Relaxed crystal structures

Na2CoAlO4 (C2/m), relaxed in r2SCAN+U:
{"group": "C2/m", "cell": {"a": 10.614, "b": 2.872, "c": 4.964, "beta": 98.99}, "sites": [["Na", "4i", 0.2529, 0, 0.7538], ["Co", "2a", 0, 0, 0], ["Al", "2d", 0, 0.5, 0.5], ["O", "4i", 0.0959, 0, 0.3693], ["O", "4i", 0.405, 0, 0.139]]}

KNaO (P4/nmm), relaxed in r2SCAN+U:
{"group": "P4/nmm", "origin": 2, "cell": {"a": 3.966, "c": 6.176}, "sites": [["Na", "2a", 0.75, 0.25, 0], ["K", "2c", 0.25, 0.25, 0.6352], ["O", "2c", 0.25, 0.25, 0.2064]]}

Na2GeO3 (Cmc21), relaxed in r2SCAN+U:
{"group": "Cmc2_1", "cell": {"a": 10.854, "b": 6.215, "c": 4.891}, "sites": [["Na", "8b", 0.1676, 0.3387, 0.03], ["Ge", "4a", 0, 0.1643, 0.5671], ["O", "8b", 0.1367, 0.2961, 0.5062], ["O", "4a", 0, 0.1055, 0.932]]}

Na2ZnO2 (Ibam), relaxed in r2SCAN+U:
{"group": "Ibam", "cell": {"a": 5.57, "b": 8.873, "c": 5.287}, "sites": [["Na", "8j", 0.1183, 0.3489, 0], ["Zn", "4a", 0, 0, 0.25], ["O", "8j", 0.2136, 0.101, 0]]}

Na2CdO2 (Ibam), relaxed in PBE:
{"group": "Ibam", "cell": {"a": 5.992, "b": 8.664, "c": 6.272}, "sites": [["Na", "8j", 0.1013, 0.3471, 0], ["Cd", "4a", 0, 0, 0.25], ["O", "8j", 0.2273, 0.0978, 0]]}

Na2ZnO2 (C2/c), relaxed in r2SCAN+U:
{"group": "C2/c", "cell": {"a": 9.994, "b": 5.465, "c": 5.514, "beta": 119.12}, "sites": [["Na", "8f", 0.1509, 0.1019, 0.2401], ["Zn", "4e", 0, 0.5351, 0.25], ["O", "8f", 0.098, 0.2885, 0.5698]]}

Na2CdO2 (C2/c), relaxed in r2SCAN+U:
{"group": "C2/c", "cell": {"a": 10.122, "b": 5.712, "c": 6.118, "beta": 122.39}, "sites": [["Na", "8f", 0.149, 0.0931, 0.2547], ["Cd", "4e", 0, 0.5504, 0.25], ["O", "8f", 0.1007, 0.2674, 0.5611]]}

Na2Cd2O3 (I41md), relaxed in PBE:
{"group": "I4_1md", "cell": {"a": 6.792, "c": 9.692}, "sites": [["Na", "8b", 0, 0.2317, 0.383], ["Cd", "8b", 0, 0.2627, 0.8651], ["O", "4a", 0, 0, -0.0109], ["O", "8b", 0, 0.2377, 0.6308]]}

Na2Cd2O3 (I41md), relaxed in r2SCAN+U:
{"group": "I4_1md", "cell": {"a": 6.702, "c": 9.549}, "sites": [["Na", "8b", 0, 0.231, 0.383], ["Cd", "8b", 0, 0.2629, 0.8649], ["O", "4a", 0, 0, -0.01], ["O", "8b", 0, 0.2381, 0.6304]]}

Na2Cd2O3 (F-43m), relaxed in r2SCAN+U:
{"group": "F-43m", "cell": {"a": 9.491}, "sites": [["Na", "16e", 0.384, 0.384, 0.384], ["Cd", "16e", 0.8671, 0.8671, 0.8671], ["O", "4a", 0, 0, 0], ["O", "4c", 0.25, 0.25, 0.25], ["O", "16e", 0.6303, 0.6303, 0.6303]]}

Na2Ca2O3 (I41md), relaxed in PBE:
{"group": "I4_1md", "cell": {"a": 6.916, "c": 9.974}, "sites": [["Na", "8b", 0, 0.2327, 0.383], ["Ca", "8b", 0, 0.2693, 0.8663], ["O", "4a", 0, 0, -0.0104], ["O", "8b", 0, 0.2329, 0.6416]]}

Na2Cd2O3 (Imma), relaxed in r2SCAN+U:
{"group": "Imma", "cell": {"a": 6.562, "b": 6.675, "c": 9.681}, "sites": [["Na", "8i", 0.259, 0.25, -0.005], ["Cd", "8h", 0, -0.0103, 0.2752], ["O", "4e", 0, 0.25, 0.1481], ["O", "4b", 0, 0, 0.5], ["O", "4d", 0.25, 0.25, 0.75]]}

Na2CdO2 (Cc), relaxed in r2SCAN+U:
{"group": "Cc", "cell": {"a": 9.903, "b": 5.841, "c": 6.149, "beta": 123.93}, "sites": [["Cd", "4a", 0.146, 0.1044, 0.252], ["Na", "4a", 0.8462, 0.9004, 0.7475], ["Na", "4a", -0.0049, 0.553, 0.2396], ["O", "4a", 0.1049, 0.2252, 0.5603], ["O", "4a", 0.8919, 0.7478, 0.4336]]}
